Relaxed structures from a DFT study of P substituting for Ni at the (011) twin boundary in MnP-type NiSi

They can include metastable forms and reference structures, such as a clean host or a free molecule. Learned potentials proposed many of the starting structures, and made any amorphous part.

A periodic cell (Ni47PSi48), relaxed in r2SCAN:
96
Lattice="10.2221 0 0 0 10.034 0 0 0 11.1379" pbc="T T T"
Si 0.918 4.251 0.401
Si 0.919 7.459 0.401
Si 0.851 0.84 0.505
Si 6.036 0.839 0.467
Si 6.022 4.156 0.498
Si 6.021 7.554 0.497
Ni 2.487 2.502 1.049
Ni 2.539 5.856 1.049
Ni 2.488 9.211 1.048
Ni 7.65 2.491 1.065
Ni 7.596 5.856 1.065
Ni 7.65 9.22 1.065
Ni 10.176 2.645 1.639
Ni 10.177 9.066 1.639
Ni 5.068 5.855 1.741
Ni 10.172 5.855 1.731
Ni 5.07 2.473 1.758
Ni 5.069 9.238 1.757
Si 8.788 0.838 2.292
Si 3.488 4.176 2.312
Si 8.563 4.192 2.326
Si 3.487 7.536 2.311
Si 8.563 7.519 2.327
Si 3.404 0.84 2.358
Si 6.78 2.472 3.248
Si 1.622 2.621 3.192
Si 1.645 5.856 3.234
Si 1.623 9.091 3.192
Si 6.778 9.235 3.248
Si 6.733 5.855 3.264
Ni 5.124 0.838 3.838
Ni 0.029 4.218 3.842
Ni 5.153 4.152 3.844
Ni 0.031 7.493 3.842
Ni 5.152 7.559 3.844
P 10.21 0.836 4.247
Ni 2.41 0.839 4.502
Ni 7.731 0.836 4.523
Ni 2.6 4.208 4.525
Ni 7.684 4.172 4.52
Ni 2.6 7.503 4.524
Ni 7.684 7.537 4.521
Si 4.163 2.491 5.104
Si 4.22 5.855 5.091
Si 9.282 5.855 5.126
Si 4.163 9.22 5.103
Si 9.309 2.66 5.234
Si 9.309 9.049 5.235
Si 6.001 0.838 6.011
Si 0.922 4.215 6.042
Si 5.999 4.167 6.04
Si 0.923 7.496 6.042
Si 5.997 7.545 6.039
Si 0.988 0.838 6.414
Ni 2.508 2.545 6.638
Ni 2.534 5.855 6.617
Ni 7.592 5.857 6.623
Ni 2.509 9.168 6.638
Ni 7.598 2.503 6.652
Ni 7.597 9.207 6.652
Ni 5.057 2.489 7.309
Ni 5.066 5.856 7.298
Ni 10.167 5.855 7.307
Ni 5.056 9.221 7.309
Ni 10.164 2.592 7.382
Ni 10.165 9.116 7.382
Si 3.45 0.839 7.912
Si 8.58 0.837 7.904
Si 3.485 4.19 7.902
Si 8.533 4.211 7.914
Si 3.486 7.522 7.901
Si 8.532 7.5 7.916
Si 6.735 2.498 8.839
Si 1.658 5.855 8.802
Si 6.719 5.854 8.836
Si 6.735 9.211 8.84
Si 1.641 2.535 8.863
Si 1.642 9.175 8.863
Ni 0.035 0.838 9.415
Ni 5.138 0.84 9.421
Ni 0.029 4.234 9.381
Ni 5.149 4.167 9.428
Ni 0.03 7.478 9.381
Ni 5.149 7.542 9.427
Ni 2.564 0.838 10.113
Ni 7.722 0.838 10.101
Ni 2.622 4.2 10.087
Ni 7.678 4.179 10.095
Ni 2.622 7.511 10.086
Ni 7.677 7.529 10.095
Si 9.309 2.551 10.634
Si 9.309 9.158 10.634
Si 4.192 2.499 10.701
Si 4.221 5.855 10.68
Si 9.266 5.855 10.676
Si 4.192 9.212 10.698

A periodic cell (Ni79PSi80), relaxed in r2SCAN with the first 24 atoms held:
160
Lattice="5.111 6.4961 0 -5.111 6.4961 0 0 0 28.746" pbc="T T T"
Ni 1.278 2.086 0
Ni -1.278 2.733 0
Ni -1.278 5.334 0
Ni 3.833 5.334 0
Ni -3.833 5.981 0
Ni 1.278 5.981 0
Ni 1.278 8.582 0
Ni -1.278 9.229 0
Si -0.401 0.762 0.951
Si 0.401 4.01 0.951
Si -0.401 7.258 0.951
Si 0.401 10.507 0.951
Si -2.846 5.54 1.96
Si 2.265 5.54 1.96
Si -2.265 8.788 1.96
Si 2.846 8.788 1.96
Si -0.291 2.292 26.787
Si 0.291 5.54 26.787
Si -0.291 8.788 26.787
Si 0.291 12.036 26.787
Si -2.956 4.011 27.796
Si 2.155 4.01 27.796
Si -2.155 7.258 27.796
Si 2.956 7.258 27.796
Ni -1.217 4.21 2.678
Ni -3.89 7.459 2.681
Ni 1.218 7.458 2.678
Ni -1.216 10.706 2.678
Ni 1.318 3.663 3.066
Ni -1.315 6.908 3.064
Ni 3.798 6.908 3.067
Ni 1.318 10.159 3.065
Si -0.342 2.342 3.828
Si 0.343 5.588 3.831
Si -0.345 8.837 3.828
Si 0.351 12.086 3.833
Si -2.181 3.98 4.779
Si 2.93 3.981 4.776
Si -2.916 7.23 4.78
Si 2.184 7.222 4.777
Ni 1.247 2.687 5.575
Ni -1.237 5.925 5.584
Ni 3.874 5.928 5.567
Ni 1.242 9.176 5.567
Ni -1.316 2.09 5.898
Ni -3.782 5.343 5.915
Ni 1.312 5.336 5.907
Ni -1.311 8.588 5.911
Si 0.376 0.801 6.663
Si -0.374 4.032 6.692
Si 0.363 7.289 6.69
Si -0.356 10.537 6.671
Si 2.907 5.662 7.633
Si -2.904 8.898 7.649
Si 2.189 8.922 7.632
Si -2.17 5.664 7.669
Ni 1.234 4.345 8.405
Ni 3.879 7.638 8.384
Ni 1.255 10.852 8.437
Ni -1.222 7.595 8.464
Ni -1.303 10.247 8.74
Ni -1.316 3.778 8.794
Ni -3.783 7.03 8.757
Ni 1.322 7.013 8.761
Si -0.372 12.23 9.384
Si 0.358 2.464 9.589
Si -0.324 5.703 9.624
Si 0.385 8.981 9.601
Si 2.231 4.016 10.443
Si 2.74 7.76 10.386
Si -2.921 4.21 10.542
Si -2.209 7.277 10.528
Ni -1.227 9.147 11.248
Ni 1.469 6.024 11.341
Ni -3.922 6.084 11.331
Ni -1.23 2.934 11.354
P 3.832 5.876 11.447
Ni 1.382 2.285 11.694
Ni -1.321 5.495 11.735
Ni 1.296 8.918 11.79
Si 0.392 4.243 12.417
Si -0.219 7.38 12.406
Si -0.289 1.119 12.53
Si -0.102 10.694 12.521
Si -2.999 5.762 13.412
Si -2.111 9.027 13.427
Si 2.948 9.014 13.469
Si 2.188 5.754 13.582
Ni 1.235 10.295 14.332
Ni 1.29 3.781 14.409
Ni -1.293 4.443 14.372
Ni -1.285 7.037 14.356
Ni -3.833 7.694 14.394
Ni 1.265 7.691 14.406
Ni 3.822 7.077 14.469
Ni -1.299 10.908 14.582
Si -0.412 2.538 15.379
Si 0.365 5.763 15.367
Si -0.391 8.957 15.382
Si 0.396 12.266 15.352
Si -2.859 4.19 16.319
Si -2.275 7.452 16.343
Si 2.221 4.218 16.41
Si 2.848 7.473 16.411
Ni 1.21 2.286 17.101
Ni -1.243 5.528 17.094
Ni 3.89 5.529 17.099
Ni 1.209 8.779 17.12
Ni -1.332 2.85 17.497
Ni -3.797 6.078 17.462
Ni 1.297 6.09 17.485
Ni -1.321 9.333 17.471
Si -0.349 0.905 18.246
Si -0.37 7.4 18.245
Si 0.347 10.652 18.247
Si 0.336 4.158 18.255
Si -2.198 5.753 19.194
Si 2.916 5.757 19.193
Si -2.93 9.005 19.193
Si 2.177 9.006 19.212
Ni -1.247 3.806 19.993
Ni -3.877 7.054 19.987
Ni 1.231 7.053 19.989
Ni -1.248 10.305 19.986
Ni 1.31 4.393 20.331
Ni -1.328 7.641 20.324
Ni 3.79 7.64 20.326
Ni 1.31 10.891 20.33
Si 0.359 2.444 21.101
Si -0.373 5.694 21.1
Si 0.354 8.941 21.099
Si -0.37 12.189 21.098
Si -2.197 4.06 22.067
Si 2.916 4.061 22.065
Si -2.922 7.306 22.065
Si 2.187 7.309 22.064
Ni -1.242 2.111 22.835
Ni -3.877 5.36 22.838
Ni 1.234 5.361 22.835
Ni -1.243 8.607 22.837
Ni 1.312 2.698 23.175
Ni -1.319 5.945 23.178
Ni 3.792 5.946 23.174
Ni 1.31 9.194 23.176
Si 0.366 0.749 23.968
Si -0.372 3.994 23.968
Si 0.366 7.244 23.969
Si -0.373 10.492 23.969
Si -2.905 5.594 24.917
Si 2.208 5.594 24.914
Si -2.21 8.842 24.916
Si 2.901 8.842 24.915
Ni 1.238 3.665 25.682
Ni -1.24 6.912 25.683
Ni 3.87 6.912 25.682
Ni 1.238 10.161 25.682
Ni -1.339 4.213 26.068
Ni -3.774 7.462 26.069
Ni 1.337 7.461 26.069
Ni -1.339 10.709 26.07

A periodic cell (Ni79PSi80), relaxed in r2SCAN with the first 24 atoms held:
160
Lattice="5.111 6.4961 0 -5.111 6.4961 0 0 0 28.746" pbc="T T T"
Ni 1.278 2.086 0
Ni -1.278 2.733 0
Ni -1.278 5.334 0
Ni 3.833 5.334 0
Ni -3.833 5.981 0
Ni 1.278 5.981 0
Ni 1.278 8.582 0
Ni -1.278 9.229 0
Si -0.401 0.762 0.951
Si 0.401 4.01 0.951
Si -0.401 7.258 0.951
Si 0.401 10.507 0.951
Si -2.846 5.54 1.96
Si 2.265 5.54 1.96
Si -2.265 8.788 1.96
Si 2.846 8.788 1.96
Si -0.291 2.292 26.787
Si 0.291 5.54 26.787
Si -0.291 8.788 26.787
Si 0.291 12.036 26.787
Si -2.956 4.011 27.796
Si 2.155 4.01 27.796
Si -2.155 7.258 27.796
Si 2.956 7.258 27.796
Ni -1.221 4.21 2.678
Ni -3.896 7.46 2.678
Ni 1.215 7.46 2.677
Ni -1.22 10.709 2.68
Ni 1.311 3.662 3.066
Ni -1.321 6.912 3.068
Ni 3.791 6.911 3.064
Ni 1.313 10.159 3.065
Si -0.353 2.343 3.834
Si 0.34 5.593 3.83
Si -0.351 8.84 3.83
Si 0.34 12.089 3.831
Si -2.195 3.991 4.778
Si 2.916 3.987 4.779
Si -2.936 7.236 4.78
Si 2.179 7.238 4.779
Ni 1.229 2.689 5.571
Ni -1.252 5.94 5.573
Ni 3.86 5.938 5.572
Ni 1.231 9.188 5.574
Ni -1.33 2.105 5.915
Ni -3.809 5.352 5.91
Ni 1.308 5.351 5.908
Ni -1.328 8.599 5.903
Si 0.345 0.803 6.688
Si -0.377 4.054 6.679
Si 0.354 7.3 6.679
Si -0.38 10.546 6.684
Si -2.214 5.684 7.646
Si 2.906 5.684 7.649
Si -2.934 8.928 7.644
Si 2.176 8.933 7.65
Ni 1.224 4.38 8.412
Ni -1.25 7.633 8.403
Ni 3.848 7.63 8.438
Ni 1.214 10.88 8.417
Ni -1.335 3.793 8.754
Ni -3.823 7.046 8.768
Ni 1.302 7.048 8.766
Ni -1.336 10.291 8.764
Si 0.347 2.503 9.548
Si -0.375 5.743 9.519
Si 0.353 8.998 9.55
Si -0.401 12.239 9.57
Si -2.943 4.123 10.492
Si 2.169 4.15 10.501
Si -2.228 7.383 10.475
Si 2.864 7.384 10.522
Ni -1.266 2.81 11.27
Ni -3.893 6.076 11.271
Ni 1.208 6.059 11.333
Ni -1.262 9.327 11.264
Ni 1.318 2.258 11.632
Ni -1.364 5.479 11.565
Ni 3.733 5.525 11.68
Ni 1.297 8.772 11.687
Si -0.381 7.418 12.262
Si -0.324 0.948 12.382
Si 0.238 4.176 12.425
Si 0.27 10.708 12.392
Si -2.898 5.682 13.337
Si -2.225 9.276 13.315
Si 2.943 8.944 13.41
Si 2.092 5.796 13.459
Ni -3.775 7.661 14.224
Ni 1.323 10.293 14.33
Ni 1.23 3.797 14.417
Ni -1.279 4.342 14.37
Ni 3.832 7.05 14.374
P -1.28 7.404 14.374
Ni -1.279 11.049 14.374
Ni 1.218 7.662 14.521
Si -0.391 2.449 15.335
Si 0.462 12.293 15.288
Si 0.339 5.683 15.409
Si -0.333 9.274 15.431
Si -2.794 4.178 16.32
Si 2.284 4.214 16.354
Si 2.877 7.446 16.365
Si -2.176 7.419 16.486
Ni 1.258 2.278 17.058
Ni 3.932 5.527 17.067
Ni 1.236 8.756 17.113
Ni -1.193 5.48 17.183
Ni -3.765 6.061 17.413
Ni -1.291 2.811 17.476
Ni 1.336 6.077 17.475
Ni -1.295 9.329 17.482
Si -0.309 0.889 18.224
Si 0.386 10.648 18.246
Si 0.387 4.124 18.254
Si -0.328 7.385 18.273
Si -2.182 5.745 19.229
Si 2.955 5.744 19.176
Si -2.91 8.998 19.195
Si 2.207 8.999 19.198
Ni -1.222 3.794 19.993
Ni -3.858 7.049 19.981
Ni 1.266 7.046 19.979
Ni -1.22 10.292 19.983
Ni 1.341 4.384 20.328
Ni -1.306 7.634 20.344
Ni 3.817 7.631 20.308
Ni 1.331 10.877 20.334
Si 0.378 2.438 21.096
Si -0.342 5.684 21.101
Si 0.378 8.929 21.103
Si -0.351 12.181 21.098
Si 2.935 4.05 22.063
Si -2.179 4.055 22.068
Si -2.91 7.3 22.068
Si 2.21 7.299 22.059
Ni -1.226 2.106 22.832
Ni -3.864 5.352 22.839
Ni 1.253 5.352 22.836
Ni -1.227 8.6 22.844
Ni 1.324 2.692 23.173
Ni -1.304 5.94 23.174
Ni 3.807 5.938 23.174
Ni 1.326 9.185 23.176
Si 0.375 0.742 23.969
Si -0.36 3.991 23.969
Si 0.38 7.236 23.967
Si -0.361 10.484 23.968
Si -2.896 5.593 24.917
Si 2.215 5.592 24.916
Si -2.205 8.841 24.917
Si 2.908 8.839 24.913
Ni 1.243 3.663 25.682
Ni -1.235 6.912 25.679
Ni 3.876 6.911 25.683
Ni 1.245 10.159 25.681
Ni -1.334 4.21 26.069
Ni -3.771 7.461 26.07
Ni 1.34 7.46 26.069
Ni -1.335 10.709 26.067

A periodic cell (Ni79PSi80), relaxed in r2SCAN with the first 24 atoms held:
160
Lattice="5.111 6.4961 0 -5.111 6.4961 0 0 0 28.746" pbc="T T T"
Ni 1.278 2.086 0
Ni -1.278 2.733 0
Ni -1.278 5.334 0
Ni 3.833 5.334 0
Ni -3.833 5.981 0
Ni 1.278 5.981 0
Ni 1.278 8.582 0
Ni -1.278 9.229 0
Si -0.401 0.762 0.951
Si 0.401 4.01 0.951
Si -0.401 7.258 0.951
Si 0.401 10.507 0.951
Si -2.846 5.54 1.96
Si 2.265 5.54 1.96
Si -2.265 8.788 1.96
Si 2.846 8.788 1.96
Si -0.291 2.292 26.787
Si 0.291 5.54 26.787
Si -0.291 8.788 26.787
Si 0.291 12.036 26.787
Si -2.956 4.011 27.796
Si 2.155 4.01 27.796
Si -2.155 7.258 27.796
Si 2.956 7.258 27.796
Ni -1.215 4.215 2.672
Ni -3.896 7.462 2.678
Ni 1.218 7.462 2.676
Ni -1.22 10.713 2.678
Ni 1.316 3.67 3.068
Ni -1.32 6.914 3.066
Ni 3.796 6.913 3.063
Ni 1.314 10.164 3.056
Si -0.345 2.348 3.835
Si 0.343 5.599 3.836
Si -0.357 8.849 3.821
Si 0.345 12.089 3.837
Si -2.186 4.01 4.768
Si 2.92 4.008 4.784
Si -2.941 7.249 4.782
Si 2.2 7.253 4.775
Ni 1.235 9.222 5.531
Ni 1.235 2.7 5.586
Ni 3.875 5.947 5.586
Ni -1.255 5.952 5.571
Ni -1.315 2.128 5.914
Ni -3.802 5.37 5.924
Ni 1.318 5.368 5.912
Ni -1.339 8.624 5.901
Si 0.354 7.342 6.607
Si 0.341 0.816 6.724
Si -0.369 4.07 6.687
Si -0.362 10.553 6.703
Si -2.214 5.704 7.65
Si 2.178 8.964 7.61
Si 2.929 5.692 7.67
Si -2.921 8.927 7.661
Ni 1.239 4.372 8.412
Ni -1.222 7.662 8.424
Ni 3.838 7.649 8.489
Ni 1.234 10.888 8.462
Ni 1.306 7.078 8.627
Ni -1.333 3.789 8.764
Ni -3.799 7.049 8.802
Ni -1.291 10.295 8.799
Si -0.359 5.76 9.421
Si 0.357 2.491 9.585
Si 0.43 8.987 9.607
Si -0.393 12.269 9.604
Si 2.181 3.97 10.475
Si -2.852 4.237 10.535
Si -2.146 7.402 10.525
Si 2.586 7.389 10.526
Ni -1.29 2.73 11.236
Ni -3.829 6.123 11.317
Ni -1.193 9.333 11.321
Ni 3.715 5.544 11.641
Ni -1.117 5.604 11.613
P 1.262 5.718 11.595
Ni 1.335 2.22 11.726
Ni 1.348 8.984 11.769
Si -0.322 0.896 12.407
Si -0.205 7.567 12.488
Si 0.264 10.825 12.456
Si -0.032 3.876 12.687
Si -2.879 5.703 13.416
Si 2.954 8.943 13.449
Si -2.14 8.965 13.452
Si 2.167 5.645 13.672
Ni -1.247 6.975 14.369
Ni 3.844 6.988 14.389
Ni -3.806 7.608 14.389
Ni 1.295 10.24 14.35
Ni 1.291 3.675 14.473
Ni 1.294 7.617 14.493
Ni -1.249 10.858 14.493
Ni -1.292 4.331 14.605
Si 0.428 12.197 15.345
Si -0.381 2.375 15.403
Si 0.375 5.69 15.421
Si -0.367 8.933 15.383
Si -2.243 7.377 16.346
Si -2.897 4.119 16.387
Si 2.272 4.146 16.428
Si 2.87 7.378 16.393
Ni 1.244 2.215 17.105
Ni -1.233 5.438 17.123
Ni 3.92 5.458 17.12
Ni 1.224 8.682 17.138
Ni -1.313 2.772 17.488
Ni -3.784 6.014 17.471
Ni 1.325 6.014 17.507
Ni -1.297 9.255 17.487
Si -0.331 0.842 18.251
Si 0.356 4.081 18.269
Si -0.36 7.314 18.261
Si 0.365 10.575 18.261
Si -2.191 5.695 19.212
Si 2.938 5.702 19.211
Si -2.911 8.946 19.205
Si 2.197 8.946 19.219
Ni -1.235 3.752 20.001
Ni -3.864 7 19.997
Ni 1.248 6.997 19.996
Ni -1.232 10.249 19.997
Ni 1.325 4.337 20.342
Ni -1.315 7.585 20.337
Ni 3.804 7.588 20.332
Ni 1.323 10.832 20.343
Si 0.369 2.393 21.103
Si -0.356 5.641 21.106
Si 0.365 8.885 21.107
Si -0.355 12.138 21.108
Si -2.186 4.026 22.076
Si 2.928 4.026 22.075
Si -2.915 7.273 22.074
Si 2.199 7.273 22.071
Ni -1.233 2.078 22.843
Ni -3.868 5.327 22.845
Ni 1.245 5.328 22.843
Ni -1.235 8.573 22.847
Ni 1.318 2.669 23.176
Ni -1.31 5.916 23.18
Ni 3.802 5.915 23.18
Ni 1.318 9.162 23.178
Si 0.373 0.721 23.971
Si -0.365 3.967 23.971
Si 0.375 7.215 23.97
Si -0.366 10.462 23.971
Si -2.899 5.585 24.921
Si 2.212 5.585 24.921
Si -2.209 8.834 24.92
Si 2.904 8.833 24.919
Ni 1.241 3.658 25.683
Ni -1.238 6.907 25.682
Ni 3.873 6.906 25.683
Ni 1.242 10.153 25.683
Ni -1.336 4.208 26.069
Ni -3.773 7.456 26.071
Ni 1.338 7.457 26.07
Ni -1.336 10.705 26.068

A periodic cell (Ni79PSi80), relaxed in r2SCAN with the first 24 atoms held:
160
Lattice="5.111 6.4961 0 -5.111 6.4961 0 0 0 28.746" pbc="T T T"
Ni 1.278 2.086 0
Ni -1.278 2.733 0
Ni -1.278 5.334 0
Ni 3.833 5.334 0
Ni -3.833 5.981 0
Ni 1.278 5.981 0
Ni 1.278 8.582 0
Ni -1.278 9.229 0
Si -0.401 0.762 0.951
Si 0.401 4.01 0.951
Si -0.401 7.258 0.951
Si 0.401 10.507 0.951
Si -2.846 5.54 1.96
Si 2.265 5.54 1.96
Si -2.265 8.788 1.96
Si 2.846 8.788 1.96
Si -0.291 2.292 26.787
Si 0.291 5.54 26.787
Si -0.291 8.788 26.787
Si 0.291 12.036 26.787
Si -2.956 4.011 27.796
Si 2.155 4.01 27.796
Si -2.155 7.258 27.796
Si 2.956 7.258 27.796
Ni -1.218 4.211 2.671
Ni -3.894 7.461 2.672
Ni 1.218 7.46 2.673
Ni -1.217 10.708 2.671
Ni 1.316 3.662 3.063
Ni -1.317 6.911 3.061
Ni 3.795 6.91 3.061
Ni 1.316 10.158 3.06
Si -0.348 2.344 3.823
Si 0.344 5.592 3.819
Si -0.345 8.839 3.821
Si 0.348 12.088 3.822
Si -2.19 3.987 4.769
Si 2.93 3.982 4.77
Si -2.926 7.234 4.769
Si 2.186 7.229 4.77
Ni 1.241 2.685 5.555
Ni -1.245 5.937 5.56
Ni 3.874 5.933 5.558
Ni 1.241 9.181 5.56
Ni -1.322 2.098 5.898
Ni 1.318 5.343 5.886
Ni -3.795 5.35 5.902
Ni -1.313 8.593 5.896
Si 0.36 0.803 6.668
Si -0.372 4.049 6.655
Si 0.367 7.289 6.667
Si -0.356 10.539 6.672
Si -2.198 5.674 7.636
Si 2.922 5.67 7.622
Si -2.909 8.916 7.623
Si 2.183 8.921 7.636
Ni 1.237 4.381 8.359
Ni -1.228 7.614 8.401
Ni 3.86 7.614 8.406
Ni 1.238 10.861 8.427
Ni -1.33 3.785 8.735
Ni -3.799 7.03 8.736
Ni 1.32 7.033 8.746
Ni -1.307 10.275 8.74
Si 0.359 2.503 9.462
Si -0.349 5.723 9.515
Si -0.38 12.225 9.531
Si 0.367 8.966 9.564
Si 2.196 4.136 10.444
Si -2.906 4.069 10.5
Si -2.191 7.334 10.475
Si 2.889 7.37 10.495
Ni -3.869 6.001 11.215
Ni -1.222 2.795 11.283
Ni 1.233 6.059 11.283
Ni -1.256 9.284 11.25
Ni 1.338 2.243 11.473
Ni -1.307 5.459 11.594
Ni 3.761 5.474 11.63
Ni 1.326 8.721 11.691
Si -0.289 0.904 12.273
Si 0.354 4.147 12.365
Si -0.343 7.405 12.423
Si 0.257 10.633 12.401
Si -2.896 5.491 13.268
Si -2.284 9.023 13.316
Si 2.177 5.806 13.402
Si 3.014 8.943 13.429
Ni -1.307 10.875 14.326
Ni 1.277 3.926 14.376
Ni -1.251 4.379 14.416
Ni -1.399 7.046 14.386
Ni 3.954 7.049 14.36
P -3.835 7.282 14.367
Ni 1.276 7.673 14.372
Ni 1.276 10.181 14.375
Si 0.376 5.806 15.345
Si -0.464 8.944 15.316
Si -0.282 2.529 15.43
Si 0.336 11.992 15.477
Si -2.814 4.145 16.344
Si 2.897 7.412 16.323
Si 2.202 4.159 16.382
Si -2.27 7.407 16.472
Ni -1.208 5.482 17.116
Ni 1.227 8.73 17.051
Ni 3.862 5.467 17.155
Ni 1.214 2.254 17.265
Ni -1.302 2.796 17.497
Ni -3.8 6.01 17.529
Ni 1.321 6.068 17.463
Ni -1.335 9.298 17.463
Si 0.349 10.572 18.246
Si -0.365 0.848 18.271
Si 0.358 4.145 18.302
Si -0.335 7.378 18.251
Si -2.178 5.735 19.215
Si 2.903 5.731 19.233
Si 2.186 8.973 19.181
Si -2.918 9.005 19.281
Ni -1.25 3.785 20.006
Ni -3.869 7.036 20.01
Ni 1.234 7.04 20
Ni -1.228 10.288 20.011
Ni -1.307 7.62 20.338
Ni 3.782 7.621 20.345
Ni 1.315 10.868 20.32
Ni 1.316 4.387 20.386
Si 0.352 2.426 21.122
Si -0.369 5.676 21.123
Si 0.37 8.927 21.11
Si -0.359 12.176 21.111
Si -2.2 4.047 22.074
Si 2.926 4.054 22.091
Si -2.917 7.303 22.077
Si 2.187 7.293 22.079
Ni -3.873 5.355 22.844
Ni -1.234 8.599 22.847
Ni -1.243 2.101 22.851
Ni 1.236 5.347 22.86
Ni 1.314 2.69 23.192
Ni -1.32 5.937 23.189
Ni 3.799 5.94 23.187
Ni 1.314 9.184 23.186
Si 0.37 0.742 23.977
Si -0.375 3.985 23.977
Si 0.368 7.233 23.976
Si -0.366 10.487 23.978
Si -2.904 5.592 24.924
Si 2.211 5.593 24.927
Si -2.207 8.841 24.924
Si 2.9 8.84 24.925
Ni 1.239 3.663 25.684
Ni -1.24 6.911 25.686
Ni 3.872 6.912 25.686
Ni 1.239 10.159 25.687
Ni -1.339 4.212 26.075
Ni -3.773 7.461 26.076
Ni 1.337 7.461 26.073
Ni -1.338 10.708 26.075

A slab (Ni79PSi80), relaxed in r2SCAN with the first 24 atoms held:
160
Lattice="5.111 6.4961 0 -5.111 6.4961 0 0 0 40.47" pbc="T T F"
Si -0.293 2.347 19.711
Si 0.298 5.595 19.711
Si -0.293 8.843 19.711
Si 0.298 12.091 19.711
Si -2.95 4.055 20.719
Si 2.161 4.055 20.719
Si -2.156 7.303 20.719
Si 2.955 7.303 20.719
Ni 1.278 2.13 21.662
Ni -1.276 2.772 21.68
Ni -1.273 5.379 21.662
Ni 3.838 5.378 21.662
Ni -3.829 6.02 21.68
Ni 1.282 6.02 21.68
Ni 1.278 8.627 21.662
Ni -1.276 9.268 21.68
Si -0.399 0.802 22.62
Si 0.404 4.05 22.62
Si -0.399 7.298 22.62
Si 0.404 10.546 22.62
Si -2.842 5.568 23.636
Si 2.269 5.568 23.636
Si -2.263 8.816 23.636
Si 2.848 8.816 23.636
Si -2.956 5.705 6.502
Si 2.155 5.705 6.502
Si -2.151 8.954 6.502
Si 2.961 8.954 6.503
Ni 1.283 3.759 7.286
Ni -1.278 7.007 7.285
Ni 3.833 7.007 7.285
Ni 1.283 10.255 7.286
Ni -1.343 4.396 7.514
Ni -3.763 7.643 7.513
Ni 1.348 7.643 7.513
Ni -1.343 10.892 7.513
Si -0.347 2.458 8.21
Si 0.352 5.706 8.211
Si -0.347 8.954 8.21
Si 0.352 12.202 8.211
Si -2.885 4.221 9.261
Si 2.226 4.22 9.261
Si -2.221 7.468 9.26
Si 2.89 7.468 9.261
Ni 1.233 2.286 10.026
Ni -1.228 5.534 10.027
Ni 3.883 5.535 10.027
Ni 1.233 8.783 10.026
Ni -1.305 2.862 10.344
Ni -3.801 6.11 10.344
Ni 1.31 6.11 10.345
Ni -1.305 9.358 10.344
Si -0.355 0.925 11.129
Si 0.36 4.173 11.128
Si -0.355 7.421 11.129
Si 0.36 10.669 11.129
Si -2.197 5.814 12.093
Si 2.914 5.814 12.093
Si -2.909 9.061 12.092
Si 2.202 9.061 12.092
Ni -1.236 3.87 12.881
Ni -3.87 7.118 12.881
Ni 1.241 7.118 12.881
Ni -1.236 10.366 12.881
Ni 1.319 4.455 13.208
Ni -1.314 7.703 13.209
Ni 3.797 7.703 13.209
Ni 1.319 10.951 13.209
Si 0.365 2.51 13.998
Si -0.36 5.758 13.998
Si 0.365 9.006 13.998
Si -0.36 12.254 13.998
Si -2.194 4.118 14.962
Si 2.917 4.118 14.962
Si -2.913 7.366 14.962
Si 2.199 7.366 14.962
Ni -1.236 2.173 15.737
Ni -3.87 5.42 15.738
Ni 1.241 5.42 15.737
Ni -1.236 8.668 15.737
Ni 1.317 2.752 16.085
Ni -1.312 6.001 16.085
Ni 3.799 6.001 16.085
Ni 1.317 9.249 16.085
Si 0.368 0.806 16.876
Si -0.363 4.053 16.876
Si 0.369 7.302 16.876
Si -0.364 10.549 16.876
Si -2.903 5.648 17.825
Si 2.208 5.648 17.824
Si -2.203 8.897 17.825
Si 2.909 8.896 17.825
Ni 1.242 3.717 18.601
Ni -1.237 6.965 18.601
Ni 3.874 6.964 18.601
Ni 1.243 10.213 18.601
Ni -1.334 4.271 18.977
Ni -3.772 7.519 18.978
Ni 1.339 7.518 18.977
Ni -1.334 10.767 18.977
Ni -1.213 4.242 24.356
Ni -3.89 7.485 24.352
Ni 1.221 7.486 24.361
Ni -1.215 10.736 24.353
Ni 1.319 3.693 24.741
Ni -1.312 6.939 24.744
Ni 3.8 6.937 24.742
Ni 1.319 10.189 24.742
Si -0.34 2.372 25.507
Si 0.344 5.617 25.526
Si -0.344 8.871 25.515
Si 0.349 12.114 25.519
Si -2.177 4.023 26.463
Si 2.92 4.02 26.464
Si -2.917 7.264 26.463
Si 2.191 7.264 26.465
Ni 1.247 9.224 27.249
Ni 1.239 2.715 27.257
Ni -1.242 5.959 27.28
Ni 3.875 5.96 27.264
Ni -1.315 2.136 27.583
Ni -3.783 5.383 27.608
Ni 1.314 5.375 27.607
Ni -1.321 8.633 27.598
Si 0.361 0.835 28.355
Si -0.344 4.064 28.411
Si 0.357 7.334 28.357
Si -0.346 10.567 28.37
Si 2.923 5.664 29.34
Si -2.925 8.937 29.349
Si 2.198 8.928 29.329
Si -2.183 5.663 29.377
Ni -1.252 7.62 30.138
Ni 3.875 7.613 30.083
Ni 1.241 10.834 30.147
Ni 1.262 4.384 30.192
Ni -3.8 7.031 30.414
Ni 1.336 7.048 30.398
Ni -1.304 10.266 30.429
Ni -1.319 3.786 30.471
Si 0.335 2.45 31.249
Si -0.355 12.223 31.219
Si -0.298 5.741 31.265
Si 0.345 8.922 31.295
Si 2.3 4.101 32.243
Si 2.849 7.346 32.205
Si -2.289 7.356 32.249
Si -2.958 3.956 32.28
Ni -3.935 5.953 32.939
Ni -1.183 2.778 33.006
Ni -1.192 9.223 33.023
Ni -1.44 5.399 33.141
Ni 1.314 2.306 33.294
Ni 3.851 5.441 33.292
Ni 1.257 8.463 33.389
Si 0.471 4.554 33.736
Si -0.317 0.905 33.886
Si 0.411 10.541 34.033
Si -0.595 7.244 34.112
P 1.952 6.329 34.269
